Relaxed surfaces of GaSn2Bi (I-42d)

Miller indices refer to the conventional cell with roughly a = 6.5 Å, c = 13.2 Å. A slab's termination, or an adsorbate's site, needn't be the most stable one. Unless it was free, the lattice is the bulk crystal's, which may come from another functional.

A (001) slab (4 Bi, 4 Ga and 8 Sn atoms), relaxed in RPBE with the first 10 atoms held:
16
Lattice="6.6212 0 0 0 6.6212 0 0 0 26.147" pbc="T T F"
Sn 4.268 1.461 5.757
Sn 1.993 6.338 6.74
Ga 6.052 0.274 7.543
Bi 3.115 3.583 7.69
Sn 1.404 1.655 9.319
Sn 5.217 4.966 9.319
Bi 3.311 0 10.989
Ga 0 3.311 10.989
Sn 4.966 1.906 12.658
Sn 1.655 4.715 12.658
Ga 3.313 3.378 14.324
Bi 0.045 6.59 14.332
Sn 1.73 1.843 16.021
Sn 4.829 4.875 16.067
Ga 4.148 0.805 17.006
Bi 6.125 2.766 17.834

A (001) slab with C added as an adsorbate (4 Bi, 1 C, 4 Ga and 8 Sn atoms), relaxed in RPBE with the first 10 atoms held:
17
Lattice="6.6212 0 0 0 6.6212 0 0 0 26.147" pbc="T T F"
Bi 6.096 2.767 5.808
Ga 4.126 0.787 6.629
Sn 1.705 1.826 7.603
Sn 4.799 4.864 7.596
Bi 0 0 9.319
Ga 3.311 3.311 9.319
Sn 4.966 1.906 10.989
Sn 1.655 4.715 10.989
Bi 3.311 0 12.658
Ga 0 3.311 12.658
Sn 5.412 5.157 14.277
Sn 1.635 1.902 14.401
Bi 3.2 3.981 15.939
C 0.982 0.998 16.349
Ga 5.552 1.136 16.261
Sn 0.606 5.365 16.726
Sn 2.768 1.408 17.615

A (001) slab with C added as an adsorbate (4 Bi, 1 C, 4 Ga and 8 Sn atoms), relaxed in RPBE with the first 10 atoms held:
17
Lattice="6.6212 0 0 0 6.6212 0 0 0 26.147" pbc="T T F"
Sn 4.268 1.461 5.757
Sn 1.993 6.338 6.74
Ga 6.052 0.274 7.543
Bi 3.115 3.583 7.69
Sn 1.404 1.655 9.319
Sn 5.217 4.966 9.319
Bi 3.311 0 10.989
Ga 0 3.311 10.989
Sn 4.966 1.906 12.658
Sn 1.655 4.715 12.658
Ga 3.219 3.242 14.303
Bi 6.502 6.476 14.286
Sn 1.895 1.434 15.92
Sn 4.459 4.991 16.06
C 3.466 0.163 16.844
Ga 4.765 1.382 17.463
Bi 6.56 3.294 17.86

A (001) slab with C added as an adsorbate (4 Bi, 1 C, 4 Ga and 8 Sn atoms), relaxed in RPBE with the first 10 atoms held:
17
Lattice="6.6212 0 0 0 6.6212 0 0 0 26.147" pbc="T T F"
Bi 6.096 2.767 5.808
Ga 4.126 0.787 6.629
Sn 1.705 1.826 7.603
Sn 4.799 4.864 7.596
Bi 0 0 9.319
Ga 3.311 3.311 9.319
Sn 4.966 1.906 10.989
Sn 1.655 4.715 10.989
Bi 3.311 0 12.658
Ga 0 3.311 12.658
Sn 1.202 1.469 14.287
Sn 5.347 5.071 14.346
C 6.594 0.022 15.465
Bi 2.972 3.527 15.85
Ga 5.088 0.699 16.57
Sn 1.437 5.9 17.105
Sn 3.18 1.568 18.226

A (001) slab (4 Bi, 4 Ga and 8 Sn atoms), relaxed in RPBE with the first 10 atoms held:
16
Lattice="6.6212 0 0 0 6.6212 0 0 0 26.147" pbc="T T F"
Bi 6.096 2.767 5.808
Ga 4.126 0.787 6.629
Sn 1.705 1.826 7.603
Sn 4.799 4.864 7.596
Bi 0 0 9.319
Ga 3.311 3.311 9.319
Sn 4.966 1.906 10.989
Sn 1.655 4.715 10.989
Bi 3.311 0 12.658
Ga 0 3.311 12.658
Sn 5.264 5.004 14.318
Sn 1.44 1.702 14.388
Bi 3.175 3.63 15.976
Ga 6.083 0.297 16.12
Sn 2.026 6.375 16.942
Sn 4.305 1.491 17.908

A (001) slab with Bi4Sn2 beyond the crystal's formula (7 Bi, 3 Ga and 8 Sn atoms), relaxed in r2SCAN+rVV10:
18
Lattice="6.4167 0 0 0 6.4167 0 0 0 27.3897" pbc="T T F"
Bi 2.693 0.448 7.097
Bi 0.536 2.669 7.071
Sn 4.755 1.728 8.821
Sn 1.751 4.694 8.894
Ga 3.338 3.247 10.47
Bi 6.28 6.289 10.494
Sn 1.851 1.557 11.921
Sn 4.529 4.749 12.256
Bi 0.132 3.207 13.692
Ga 3.069 6.408 13.698
Sn 4.82 1.344 15.13
Sn 1.589 5.08 15.474
Ga 6.286 0.117 16.922
Bi 3.344 3.151 16.892
Sn 1.445 1.581 18.495
Sn 4.898 4.99 18.569
Bi 0.536 3.739 20.321
Bi 2.69 5.963 20.291

A (001) slab with Bi2Sn4 beyond the crystal's formula (5 Bi, 3 Ga and 10 Sn atoms), relaxed in r2SCAN+rVV10:
18
Lattice="6.4167 0 0 0 6.4167 0 0 0 30.6221" pbc="T T F"
Bi 2.844 3.616 8.675
Sn 0.741 5.77 8.954
Sn 4.96 4.622 10.423
Sn 1.563 1.648 10.483
Bi 3.476 0.101 12.103
Ga 0.028 3.144 12.073
Sn 1.742 4.584 13.531
Sn 4.973 1.902 13.869
Bi 0.27 0.028 15.314
Ga 3.21 3.246 15.306
Sn 4.67 4.901 16.76
Sn 1.987 1.68 17.079
Ga 3.468 0.005 18.544
Bi 6.409 3.335 18.524
Sn 1.939 4.874 20.104
Sn 4.905 1.471 20.229
Sn 0.827 0.623 21.659
Bi 2.902 2.802 21.946

A (001) slab with BiGa5 beyond the crystal's formula (4 Bi, 8 Ga and 6 Sn atoms), relaxed in r2SCAN+rVV10:
18
Lattice="6.4167 0 0 0 6.4167 0 0 0 27.3897" pbc="T T F"
Ga 4.247 0.712 8.042
Ga 2.17 5.704 8.042
Bi 3.208 3.208 8.728
Ga 0 0 8.791
Sn 1.334 1.679 10.432
Sn 5.083 4.737 10.432
Bi 3.208 0 12.017
Ga 0 3.208 12.144
Sn 4.813 1.811 13.695
Sn 1.604 4.606 13.695
Ga 3.208 3.208 15.246
Bi 0 0 15.373
Sn 1.874 1.679 16.958
Sn 4.542 4.737 16.958
Ga 3.208 0 18.599
Bi 0 3.208 18.662
Ga 5.378 0.712 19.348
Ga 1.039 5.704 19.348

A (001) slab with N added as an adsorbate (4 Bi, 4 Ga, 1 N and 8 Sn atoms), relaxed in RPBE with the first 10 atoms held:
17
Lattice="6.6212 0 0 0 6.6212 0 0 0 26.147" pbc="T T F"
Sn 4.268 1.461 5.757
Sn 1.993 6.338 6.74
Ga 6.052 0.274 7.543
Bi 3.115 3.583 7.69
Sn 1.404 1.655 9.319
Sn 5.217 4.966 9.319
Bi 3.311 0 10.989
Ga 0 3.311 10.989
Sn 4.966 1.906 12.658
Sn 1.655 4.715 12.658
Bi 6.468 6.489 14.254
Ga 3.324 3.348 14.481
N 2.952 1.924 15.694
Sn 4.619 5.106 16.174
Sn 1.304 1.055 16.639
Ga 4.395 1.258 16.746
Bi 6.048 3.107 17.955

A (001) slab with N added as an adsorbate (4 Bi, 4 Ga, 1 N and 8 Sn atoms), relaxed in RPBE with the first 10 atoms held:
17
Lattice="6.6212 0 0 0 6.6212 0 0 0 26.147" pbc="T T F"
Bi 6.096 2.767 5.808
Ga 4.126 0.787 6.629
Sn 1.705 1.826 7.603
Sn 4.799 4.864 7.596
Bi 0 0 9.319
Ga 3.311 3.311 9.319
Sn 4.966 1.906 10.989
Sn 1.655 4.715 10.989
Bi 3.311 0 12.658
Ga 0 3.311 12.658
Sn 5.189 4.959 14.283
Sn 1.699 1.946 14.388
N 1.045 0.662 15.911
Ga 5.805 0.285 16.083
Bi 3.327 3.638 16.221
Sn 2.181 6.412 17.435
Sn 4.5 1.583 18.15

A (001) slab with H added as an adsorbate (4 Bi, 4 Ga, 1 H and 8 Sn atoms), relaxed in RPBE with the first 10 atoms held:
17
Lattice="6.6212 0 0 0 6.6212 0 0 0 26.147" pbc="T T F"
Bi 6.096 2.767 5.808
Ga 4.126 0.787 6.629
Sn 1.705 1.826 7.603
Sn 4.799 4.864 7.596
Bi 0 0 9.319
Ga 3.311 3.311 9.319
Sn 4.966 1.906 10.989
Sn 1.655 4.715 10.989
Bi 3.311 0 12.658
Ga 0 3.311 12.658
Sn 1.329 1.646 14.327
Sn 5.237 4.959 14.363
Bi 3.397 3.13 15.963
Ga 0.106 6.554 16.073
Sn 2.29 5.562 17.392
Sn 4.599 0.845 17.626
H 1.942 4.992 19.022

A (001) slab with H added as an adsorbate (4 Bi, 4 Ga, 1 H and 8 Sn atoms), relaxed in RPBE with the first 10 atoms held:
17
Lattice="6.6212 0 0 0 6.6212 0 0 0 26.147" pbc="T T F"
Sn 4.268 1.461 5.757
Sn 1.993 6.338 6.74
Ga 6.052 0.274 7.543
Bi 3.115 3.583 7.69
Sn 1.404 1.655 9.319
Sn 5.217 4.966 9.319
Bi 3.311 0 10.989
Ga 0 3.311 10.989
Sn 4.966 1.906 12.658
Sn 1.655 4.715 12.658
Bi 0.036 6.592 14.316
Ga 3.32 3.361 14.351
Sn 1.748 1.794 16.03
Sn 4.726 5.021 16.049
Ga 3.932 0.664 17.46
Bi 5.992 2.734 17.629
H 3.581 0.351 18.983

A (001) slab with H added as an adsorbate (4 Bi, 4 Ga, 1 H and 8 Sn atoms), relaxed in RPBE with the first 10 atoms held:
17
Lattice="6.6212 0 0 0 6.6212 0 0 0 26.147" pbc="T T F"
Sn 4.268 1.461 5.757
Sn 1.993 6.338 6.74
Ga 6.052 0.274 7.543
Bi 3.115 3.583 7.69
Sn 1.404 1.655 9.319
Sn 5.217 4.966 9.319
Bi 3.311 0 10.989
Ga 0 3.311 10.989
Sn 4.966 1.906 12.658
Sn 1.655 4.715 12.658
Ga 3.327 3.377 14.316
Bi 6.58 6.526 14.36
Sn 1.599 1.929 15.9
Sn 4.886 4.712 16.143
H 2.873 0.998 17.064
Ga 4.583 0.543 17.45
Bi 6.277 2.798 17.991

A (112) slab (6 Bi, 6 Ga and 12 Sn atoms), relaxed in r2SCAN+rVV10 with the first 8 atoms held:
24
Lattice="7.8982 0 0 0 9.0746 0 0 0 22.9668" pbc="T T F"
Sn 5.417 4.353 10.944
Sn 1.468 6.99 10.944
Sn 5.206 0.184 11.245
Sn 1.257 2.085 11.245
Ga 2.685 0 12.023
Ga 6.634 2.269 12.023
Bi 2.685 4.537 12.023
Bi 6.634 6.806 12.023
Sn 0.294 0.009 6.904
Sn 4.243 2.259 6.904
Sn 0.177 4.814 8.11
Sn 4.127 6.529 8.11
Ga 5.487 4.251 8.239
Ga 1.538 7.092 8.239
Bi 1.626 2.279 8.341
Bi 5.575 9.064 8.341
Sn 2.679 0.036 14.68
Sn 6.628 2.233 14.68
Sn 2.741 4.551 14.985
Sn 6.69 6.792 14.985
Ga 0.079 4.466 15.14
Ga 4.028 6.878 15.14
Bi 0.125 0.075 16.119
Bi 4.074 2.193 16.119

A (001) slab (4 Bi, 4 Ga and 8 Sn atoms), relaxed in r2SCAN+rVV10 with the first 8 atoms held:
16
Lattice="6.4167 0 0 0 6.4167 0 0 0 25.7735" pbc="T T F"
Bi 0 0 10.462
Ga 3.208 3.208 10.462
Sn 1.864 1.604 12.079
Sn 4.552 4.813 12.079
Ga 3.208 0 13.695
Bi 0 3.208 13.695
Sn 4.813 1.344 15.311
Sn 1.604 5.073 15.311
Bi 2.681 0.509 7.029
Ga 0.758 2.427 7.852
Sn 4.719 1.788 8.782
Sn 1.768 4.747 8.792
Bi 2.992 3.063 16.912
Ga 6.15 5.914 17.014
Sn 0.323 1.965 17.83
Sn 5.053 4.208 18.809

A (114) slab (8 Bi, 8 Ga and 16 Sn atoms), relaxed in r2SCAN+rVV10 with the first 16 atoms held:
32
Lattice="9.0746 0 0 4.5373 11.1419 0 0 0 23.8878" pbc="T T F"
Sn 4.721 2.935 9.863
Ga 0 0 9.969
Bi 4.537 0 9.969
Sn 8.891 2.636 10.076
Sn 11.159 6.659 11.179
Bi 2.269 3.723 11.286
Ga 6.806 3.723 11.286
Sn 6.99 6.359 11.392
Sn 4.721 10.382 12.495
Bi 4.537 7.446 12.602
Ga 9.075 7.446 12.602
Sn 8.891 10.082 12.709
Sn 6.622 2.963 13.812
Ga 2.269 0.028 13.918
Bi 6.806 0.028 13.918
Sn 2.453 2.663 14.025
Sn 4.338 6.465 6.812
Bi 9.713 3.57 7.388
Ga 3.326 4.246 7.934
Sn 9.156 6.316 8.123
Sn 6.627 10.474 8.303
Ga 11.55 7.305 8.551
Bi 6.507 7.45 8.68
Sn 11.541 9.812 9.289
Ga 4.502 4.022 14.803
Sn 9.064 6.527 15.079
Sn 4.326 6.538 15.446
Bi 9.044 3.585 15.486
Sn 5.627 9.844 15.875
Ga 11.17 7.953 15.964
Bi 6.79 7.342 16.823
Sn 11.953 10.402 16.76
